Relaxed crystal structures

Na3NpO4 (Fmmm), relaxed in r2SCAN:
{"group": "Fmmm", "cell": {"a": 6.652, "b": 9.512, "c": 13.35}, "sites": [["Na", "8e", 0.25, 0.25, 0], ["Na", "8f", 0.25, 0.25, 0.25], ["Na", "8i", 0, 0, 0.1172], ["Np", "8i", 0, 0, 0.3688], ["O", "8d", 0.25, 0, 0.25], ["O", "8g", 0.2781, 0, 0], ["O", "16m", 0, 0.2071, 0.3724]]}
